Computed properties of W2PtAl3 (R-3m)

W2PtAl3 was modelled from Ta2PtAl3 (R-3m; itself a constructed crystal) by replacing Ta by W.

How was it computed?
r2SCAN: meta-GGA DFT (our DFT code), gave the structure
HSE06: hybrid DFT (our DFT code), relaxed for itself
PBEsol: plane-wave DFT (VASP), relaxed for itself

Computing times, on virtual CPUs of a shared AMD EPYC server
Method | k-points | One run
r2SCAN (our DFT code) | 8×8×8 | 41 s on 1 CPU
r2SCAN (VASP) | 8×8×8 | not given
PBEsol (VASP) | 8×8×8 | not given
TASK (VASP) | 8×8×8 | not given
r2SCAN+SOC (our DFT code) | 8×8×8 | 2.4 min on 2 CPUs
HSE06 (our DFT code) | 7×7×7 | 67 s on 2 CPUs
HSEsol+SOC (our DFT code) | 7×7×7 | 2.2 min on 8 CPUs
RPA@r2SCAN (VASP) | n/a | not given
One run is the wall time to compute the 6-atom cell from scratch, at fixed geometry with those k-points, plus any analysis of its bands, orbitals and charges, which differs between methods. The RPA's time for a cell covers about twenty starts of its program, on the primitive cell and several k-meshes, which count as one run.

HSE06 tends to make a metal's bands too wide and its moments too large, so a GGA is often nearer to measurement. The density of states is a broadened average over interpolated bands, and can be 20% or more from the value at the Fermi level itself.

Where are the atoms?
The crystal is trigonal (R-3m). Its primitive cell in POSCAR format:
W2PtAl3
1.0
2.5423 1.4678 3.9172
-2.5423 1.4678 3.9172
0 -2.9356 3.9172
Al W Pt
3 2 1
Direct
0 0 0.5
0.5 0 0
0 0.5 0
0.3828 0.3828 0.3828
0.6172 0.6172 0.6172
0 0 0

What is known of its stability?
At 0 K, HSE06 finds no imaginary vibration at the zone centre, though the machine-learned potential MACE-MPA-0 finds it unstable, with imaginary vibration at the zone centre (down to 83i cm⁻¹). The RPA's numerical error is about 5 meV per atom in a crystal with a clear gap and 15 in one without, or at times three times that, so it doesn't resolve smaller differences. In RPA@r2SCAN (VASP), at the r2SCAN geometry, this crystal's formation energy from the elements is −0.291 eV/atom.

What does the calculation predict?
Property | Method and value
Formation energy (eV/atom) | r2SCAN gives −0.340, HSE06 gives −0.351, PBEsol gives −0.294
Volume per atom (Å³) | r2SCAN gives 14.62, HSE06 gives 14.57, PBEsol gives 14.52
Density of states at E_F (states/eV per atom) | r2SCAN gives 0.47, HSE06 gives 0.37, PBEsol gives 0.51
Highest phonon at Γ (cm⁻¹) | HSE06 gives 592

It has no band gap in r2SCAN, and the states at the Fermi level are mainly W d. It has none in HSE06 or HSEsol+SOC either. The machine-learned potential MACE-MPA-0 disagrees on the highest TO phonon at Γ, giving 396 cm⁻¹. The force field EAM disagrees on the volume per atom, giving 15.96 Å³.